Relaxed structures: Ce(001) on CaF2(110) (fluorite structure)

The metal film is strained to fit the substrate, and the learned potential PET-MAD placed it. DFT then relaxed the substrate's upper half and the film's two nearest planes, with the rest of the film rigid.

The interface (15 Ca, 24 Ce and 30 F atoms), relaxed in r2SCAN+rVV10:
69
Lattice="3.8298 5.4162 0 -7.6596 5.4162 0 0 0 29.0481" pbc="T T F"
F -5.745 4.127 5.501
F -1.915 4.127 5.501
F 1.915 4.127 5.501
F -5.745 6.711 5.5
F -1.915 6.711 5.5
F 1.915 6.711 5.5
Ca 0 0.003 5.657
Ca -3.83 5.419 5.657
Ca 0 5.419 5.657
F 0 1.362 7.443
Ca -1.915 2.71 7.361
Ca 1.915 2.71 7.361
F -3.83 4.058 7.443
F 0 4.058 7.443
F -3.83 6.779 7.443
F 0 6.778 7.443
Ca -1.915 8.126 7.361
F -3.83 9.475 7.443
Ca 0 0 9.341
F -1.915 1.354 9.341
F -5.745 4.062 9.341
F -1.915 4.062 9.341
F 1.915 4.062 9.341
Ca -3.83 5.416 9.341
Ca 0 5.416 9.341
F -5.745 6.77 9.341
F -1.915 6.77 9.341
F -0.004 4.076 11.248
F -3.838 9.457 11.247
F -0.007 1.34 11.252
Ca -1.905 2.723 11.253
Ca 1.892 2.708 11.266
F -3.816 4.078 11.264
F -3.834 6.781 11.274
F 0.002 6.789 11.258
Ca -1.908 8.134 11.255
Ca 3.777 5.353 13.114
Ca -3.824 5.457 13.132
Ca 0.027 5.463 13.133
F -1.875 1.405 13.195
F -5.714 4.078 13.167
F -1.877 4.114 13.182
F 1.861 4.054 13.188
F -5.82 6.769 13.22
F -1.901 6.838 13.251
Ce -1.557 2.835 15.346
Ce 1.395 2.441 15.422
Ce -1.77 8.261 15.407
Ce -3.76 9.739 16.655
Ce 0.628 5.779 16.804
Ce -3.647 5.5 16.852
Ce 0.946 3.223 17.901
Ce -3.399 2.95 18.426
Ce -1.485 5.706 18.501
Ce -0.867 1.132 18.647
Ce -5.721 5.213 18.635
Ce -3.685 7.93 18.589
Ce -1.13 3.467 20.921
Ce -3.683 5.272 20.921
Ce 0.785 6.175 20.921
Ce -6.236 7.078 20.921
Ce -1.768 7.98 20.921
Ce -4.321 9.786 20.921
Ce -0.811 1.21 23.232
Ce -3.364 3.015 23.232
Ce 1.104 3.918 23.232
Ce -5.917 4.821 23.232
Ce -1.449 5.723 23.232
Ce -4.002 7.529 23.232

The strained film alone (24 Ce atoms), relaxed in r2SCAN+rVV10:
24
Lattice="3.8298 5.4162 0 -7.6596 5.4162 0 0 0 29.0481" pbc="T T F"
Ce -1.653 2.719 16.153
Ce 0.231 5.459 16.164
Ce 1.25 2.034 16.5
Ce 3.166 4.761 16.498
Ce -3.273 5.256 16.504
Ce -1.353 7.958 16.482
Ce -1.074 0.96 18.571
Ce -3.524 2.682 18.558
Ce 0.848 3.662 18.567
Ce -5.706 5.121 18.618
Ce -1.602 5.385 18.573
Ce -3.795 7.828 18.608
Ce -1.13 3.467 20.921
Ce -3.683 5.272 20.921
Ce 0.785 6.175 20.921
Ce -6.236 7.078 20.921
Ce -1.768 7.98 20.921
Ce -4.321 9.786 20.921
Ce -0.811 1.21 23.232
Ce -3.364 3.015 23.232
Ce 1.104 3.918 23.232
Ce -5.917 4.821 23.232
Ce -1.449 5.723 23.232
Ce -4.002 7.529 23.232

The substrate's slab alone (15 Ca and 30 F atoms), relaxed in r2SCAN+rVV10:
45
Lattice="3.8298 5.4162 0 -7.6596 5.4162 0 0 0 29.0481" pbc="T T F"
F -5.745 4.127 5.501
F -1.915 4.127 5.501
F 1.915 4.127 5.501
F -5.745 6.711 5.5
F -1.915 6.711 5.5
F 1.915 6.711 5.5
Ca 0 0.003 5.657
Ca -3.83 5.419 5.657
Ca 0 5.419 5.657
F 0 1.362 7.443
Ca -1.915 2.71 7.361
Ca 1.915 2.71 7.361
F -3.83 4.058 7.443
F 0 4.058 7.443
F -3.83 6.779 7.443
F 0 6.778 7.443
Ca -1.915 8.126 7.361
F -3.83 9.475 7.443
Ca 0 0 9.341
F -1.915 1.354 9.341
F -5.745 4.062 9.341
F -1.915 4.062 9.341
F 1.915 4.062 9.341
Ca -3.83 5.416 9.341
Ca 0 5.416 9.341
F -5.745 6.77 9.341
F -1.915 6.77 9.341
F 0 1.36 11.239
F -3.83 4.056 11.239
F 0 4.056 11.239
F -3.83 6.776 11.239
F 0 6.776 11.239
F -3.83 9.473 11.239
Ca -1.915 2.708 11.321
Ca 1.915 2.708 11.321
Ca -1.915 8.125 11.321
Ca 0 0.001 13.025
Ca -3.83 5.417 13.025
Ca 0 5.417 13.025
F -5.745 4.126 13.18
F -1.915 4.126 13.18
F 1.915 4.126 13.18
F -5.745 6.71 13.18
F -1.915 6.71 13.18
F 1.915 6.71 13.18

The strained film alone (24 Ce atoms), relaxed in r2SCAN+rVV10:
24
Lattice="3.8298 5.4162 0 -7.6596 5.4162 0 0 0 29.0481" pbc="T T F"
Ce -0.024 3.561 15.33
Ce -2.577 5.366 15.33
Ce 1.891 6.268 15.33
Ce -5.13 7.172 15.33
Ce -0.662 8.074 15.33
Ce -3.216 9.879 15.33
Ce 0.301 1.318 17.684
Ce -2.252 3.124 17.684
Ce 2.216 4.027 17.685
Ce -4.805 4.929 17.684
Ce -0.337 5.832 17.685
Ce -2.89 7.637 17.685
Ce -0.023 3.578 20.061
Ce -2.576 5.384 20.061
Ce 1.892 6.287 20.061
Ce -5.13 7.189 20.061
Ce -0.661 8.092 20.061
Ce -3.215 9.897 20.061
Ce 0.296 1.322 22.372
Ce -2.257 3.127 22.372
Ce 2.211 4.03 22.372
Ce -4.811 4.933 22.372
Ce -0.342 5.835 22.372
Ce -2.896 7.641 22.372
